Relaxed structures: Pm-3m Ti3InN(100) on I-4 Ni3P(110)

3 cells of Ti3InN(100) on 2 of Ni3P(110), with [010] along [001]; the film is strained by +3.3% and −0.2% in the plane and −1.6% along its normal. The learned potential PET-MAD placed the film on the substrate, for up to three pairs of terminations. DFT then relaxed up to 6 Å on each side of the interface, with the rest of the substrate held and the rest of the film rigid, and the same atoms of each slab alone.

The interface (9 In, 9 N, 48 Ni, 16 P and 27 Ti atoms), relaxed in r2SCAN+rVV10:
109
Lattice="4.317 0 0 0 12.5079 0 0 0 38.4" pbc="T T F"
Ni 0.021 2.955 7.704
Ni 3.353 5.364 7.66
Ni 2.179 9.209 7.704
Ni 1.195 11.618 7.66
P 1.187 4.735 7.832
P 3.345 10.989 7.832
Ni 3.261 0.662 7.94
Ni 1.103 6.916 7.94
P 1.118 1.201 8.254
P 3.276 7.455 8.254
Ni 2.256 3.033 8.735
Ni 0.097 9.287 8.735
Ni 2.167 5.586 9.728
Ni 0.008 11.839 9.728
Ni 4.301 4.324 9.787
Ni 2.142 10.578 9.787
Ni 4.306 1.933 10.091
Ni 2.148 8.187 10.091
Ni 2.145 0.707 10.219
Ni 4.303 6.961 10.219
Ni 2.201 3.341 11.12
Ni 0.042 9.594 11.12
P 0.994 5.221 11.451
P 3.153 11.475 11.451
P 1.157 1.642 11.982
Ni 3.159 5.622 12.029
P 3.316 7.896 11.982
Ni 1 11.876 12.029
Ni 4.296 3.453 12.348
Ni 2.137 9.707 12.348
Ni 3.338 1.045 12.406
Ni 1.18 7.299 12.406
Ni 2.138 2.828 13.724
Ni 1.174 5.216 13.718
Ni 4.301 9.086 13.735
Ni 3.34 11.472 13.72
Ni 0.984 0.662 14.098
P 3.317 4.634 14.126
Ni 3.141 6.925 14.087
P 1.173 10.886 14.126
P 3.164 1.071 14.648
P 1.007 7.318 14.644
Ni 0.022 2.944 15.03
Ni 2.185 9.203 15.058
Ni 0.023 5.603 15.883
Ni 2.204 11.852 15.894
Ni 2.158 4.348 16.023
Ni 0.027 10.6 16.024
Ni 4.198 8.228 16.247
Ni 2.035 1.984 16.255
Ni 4.285 0.662 16.484
Ni 2.131 6.914 16.471
Ni 0.143 3.515 17.414
Ni 2.412 9.773 17.473
P 3.146 5.366 17.739
P 1.02 11.62 17.725
P 3.243 1.768 18.015
P 1.104 8.045 17.985
Ni 0.893 5.786 18.53
Ni 3.125 12.041 18.516
Ni 2.27 3.586 18.625
Ni 3.219 7.532 18.602
Ni 0.976 1.294 18.7
Ni 0.334 9.865 18.816
Ti 2.718 9.782 20.192
Ti 0.544 3.538 20.279
Ti 2.852 5.601 20.328
Ti 0.724 11.871 20.342
Ti 2.851 1.451 20.411
Ti 0.731 7.68 20.408
N 2.855 11.84 20.522
N 2.747 3.555 20.572
N 2.902 7.706 20.553
In 0.653 1.449 22.498
In 0.654 5.606 22.497
In 0.654 9.79 22.493
Ti 2.785 3.547 22.594
Ti 2.828 7.73 22.578
Ti 2.823 11.822 22.571
Ti 2.8 1.445 24.574
Ti 0.648 3.537 24.582
N 2.809 3.531 24.618
Ti 2.801 5.62 24.587
Ti 0.644 7.706 24.569
N 2.801 7.704 24.608
Ti 2.814 9.788 24.604
Ti 0.643 11.859 24.576
N 2.802 11.873 24.604
In 0.642 1.447 26.64
Ti 2.802 3.532 26.631
In 0.642 5.616 26.64
Ti 2.802 7.702 26.631
In 0.642 9.785 26.64
Ti 2.802 11.871 26.631
N 2.795 3.529 28.645
N 2.795 7.699 28.645
N 2.795 11.868 28.645
Ti 2.8 1.445 28.73
Ti 0.636 3.528 28.74
Ti 2.8 5.614 28.73
Ti 0.636 7.697 28.74
Ti 2.8 9.784 28.73
Ti 0.636 11.866 28.74
Ti 2.798 3.528 30.652
Ti 2.798 7.697 30.652
Ti 2.798 11.866 30.652
In 0.64 1.441 30.798
In 0.64 5.611 30.798
In 0.64 9.78 30.798

The strained slab of Pm-3m Ti3InN(100) alone (9 In, 9 N and 27 Ti atoms), relaxed in r2SCAN+rVV10:
45
Lattice="4.317 0 0 0 12.5079 0 0 0 24" pbc="T T F"
N 2.775 3.526 6.8
N 2.775 7.696 6.799
N 2.775 11.865 6.8
Ti 2.775 1.442 7.063
Ti 0.617 3.527 7.067
Ti 2.775 5.611 7.063
Ti 0.617 7.696 7.067
Ti 2.775 9.78 7.064
Ti 0.617 11.866 7.067
In 0.617 1.442 8.98
Ti 2.775 3.527 8.978
In 0.617 5.611 8.979
Ti 2.775 7.696 8.978
In 0.617 9.781 8.979
Ti 2.775 11.865 8.978
Ti 2.775 1.443 11.008
Ti 0.618 3.527 11.014
N 2.776 3.528 11.01
Ti 2.775 5.613 11.008
Ti 0.619 7.697 11.014
N 2.778 7.698 11.01
Ti 2.775 9.782 11.008
Ti 0.618 11.866 11.014
N 2.776 11.867 11.011
In 0.616 1.442 13.062
Ti 2.776 3.528 13.053
In 0.616 5.612 13.062
Ti 2.776 7.698 13.053
In 0.616 9.781 13.062
Ti 2.776 11.867 13.053
N 2.77 3.525 15.066
N 2.77 7.695 15.066
N 2.77 11.864 15.066
Ti 2.774 1.441 15.151
Ti 0.611 3.523 15.161
Ti 2.774 5.61 15.151
Ti 0.611 7.693 15.161
Ti 2.774 9.78 15.151
Ti 0.611 11.862 15.161
Ti 2.772 3.524 17.073
Ti 2.772 7.693 17.073
Ti 2.772 11.862 17.073
In 0.615 1.437 17.219
In 0.615 5.606 17.219
In 0.615 9.776 17.219

The interface (9 In, 9 N, 48 Ni, 16 P and 27 Ti atoms), relaxed in r2SCAN+rVV10:
109
Lattice="4.317 0 0 0 12.5079 0 0 0 38.4" pbc="T T F"
Ni 3.353 5.364 7.631
Ni 1.195 11.618 7.631
Ni 0.021 2.955 7.675
Ni 2.179 9.209 7.675
P 1.187 4.735 7.802
P 3.345 10.989 7.802
Ni 3.261 0.662 7.911
Ni 1.103 6.916 7.911
P 1.118 1.201 8.225
P 3.276 7.455 8.225
Ni 2.256 3.033 8.706
Ni 0.097 9.287 8.706
Ni 2.167 5.586 9.699
Ni 0.008 11.839 9.699
Ni 4.301 4.324 9.758
Ni 2.142 10.578 9.758
Ni 4.306 1.933 10.062
Ni 2.148 8.187 10.062
Ni 2.145 0.707 10.19
Ni 4.303 6.961 10.19
Ni 2.201 3.341 11.091
Ni 0.042 9.594 11.091
P 0.994 5.221 11.422
P 3.153 11.475 11.422
P 1.157 1.642 11.953
Ni 3.159 5.622 12
P 3.316 7.896 11.953
Ni 1 11.876 12
Ni 4.296 3.453 12.319
Ni 2.137 9.707 12.319
Ni 3.338 1.045 12.377
Ni 1.18 7.299 12.377
Ni 2.147 2.834 13.702
Ni 1.189 5.218 13.682
Ni 4.31 9.086 13.702
Ni 3.344 11.469 13.7
Ni 1.01 0.662 14.047
P 3.334 4.633 14.095
Ni 3.159 6.924 14.055
P 1.171 10.884 14.113
P 3.184 1.071 14.602
P 1.017 7.331 14.623
Ni 0.035 2.963 15.047
Ni 2.201 9.21 15.037
Ni 0.036 5.584 15.849
Ni 2.185 11.843 15.873
Ni 2.165 4.353 15.988
Ni 0.012 10.596 16.019
Ni 2.071 1.979 16.199
Ni 4.226 8.228 16.255
Ni 4.315 0.651 16.376
Ni 2.155 6.922 16.409
Ni 0.262 3.493 17.507
Ni 2.334 9.707 17.459
P 3.212 5.257 17.708
P 1.031 11.562 17.752
P 3.321 1.791 17.945
P 1.088 7.944 18.03
Ni 1.039 5.746 18.37
Ni 3.179 12.093 18.38
Ni 1.129 1.19 18.475
Ni 3.21 7.367 18.596
Ni 0.194 9.793 18.712
Ni 2.456 3.528 18.933
Ti 0.411 3.462 20.327
In 2.6 9.717 20.366
Ti 0.543 11.826 20.413
In 2.63 5.596 20.539
Ti 0.569 7.604 20.498
In 2.627 1.311 20.566
N 0.448 3.451 22.409
Ti 0.441 1.373 22.507
Ti 2.603 3.456 22.479
Ti 0.452 5.522 22.541
N 0.45 7.616 22.516
Ti 2.613 7.662 22.534
Ti 0.481 9.712 22.474
N 0.45 11.795 22.473
Ti 2.612 11.751 22.519
In 2.602 1.369 24.533
Ti 0.439 3.44 24.514
In 2.604 5.53 24.542
Ti 0.446 11.772 24.536
Ti 0.448 7.645 24.551
In 2.611 9.709 24.551
Ti 0.443 1.371 26.586
Ti 2.598 3.449 26.589
N 0.443 3.455 26.57
Ti 0.443 5.54 26.586
N 0.443 7.624 26.57
Ti 2.598 7.618 26.589
Ti 0.443 9.71 26.586
N 0.443 11.794 26.57
Ti 2.598 11.787 26.589
In 2.6 1.369 28.621
Ti 0.441 3.454 28.631
In 2.6 5.538 28.621
Ti 0.441 7.623 28.631
In 2.6 9.707 28.621
Ti 0.441 11.793 28.631
Ti 0.44 1.362 30.563
Ti 2.6 3.451 30.572
Ti 0.44 5.532 30.563
Ti 2.6 7.62 30.572
Ti 0.44 9.701 30.563
Ti 2.6 11.789 30.572
N 0.447 3.448 30.815
N 0.447 7.617 30.815
N 0.447 11.786 30.815

The strained slab of Pm-3m Ti3InN(100) alone (9 In, 9 N and 27 Ti atoms), relaxed in r2SCAN+rVV10:
45
Lattice="4.317 0 0 0 12.5079 0 0 0 24" pbc="T T F"
In 2.62 1.354 6.775
In 2.62 5.523 6.776
In 2.62 9.693 6.777
Ti 0.462 3.438 6.899
Ti 0.462 7.607 6.899
Ti 0.462 11.778 6.899
Ti 0.461 1.354 8.924
N 0.461 3.439 8.885
Ti 2.62 3.439 8.943
Ti 0.461 5.524 8.924
N 0.461 7.608 8.885
Ti 2.62 7.609 8.943
Ti 0.461 9.693 8.924
N 0.461 11.778 8.885
Ti 2.62 11.778 8.943
Ti 0.461 3.44 10.936
Ti 0.461 7.609 10.936
Ti 0.461 11.779 10.936
In 2.62 1.355 10.955
In 2.62 5.524 10.955
In 2.62 9.694 10.954
Ti 0.462 1.36 12.995
N 0.462 3.444 12.979
Ti 2.616 3.438 12.997
Ti 0.462 5.529 12.995
N 0.462 7.613 12.979
Ti 2.616 7.607 12.997
Ti 0.462 9.698 12.995
N 0.462 11.782 12.979
Ti 2.616 11.776 12.997
In 2.619 1.357 15.029
Ti 0.46 3.443 15.04
In 2.619 5.527 15.029
Ti 0.46 7.612 15.04
In 2.619 9.696 15.029
Ti 0.46 11.781 15.04
Ti 0.459 1.351 16.972
Ti 2.619 3.439 16.98
Ti 0.459 5.52 16.972
Ti 2.619 7.609 16.98
Ti 0.459 9.69 16.972
Ti 2.619 11.778 16.98
N 0.466 3.437 17.223
N 0.466 7.606 17.223
N 0.466 11.775 17.223
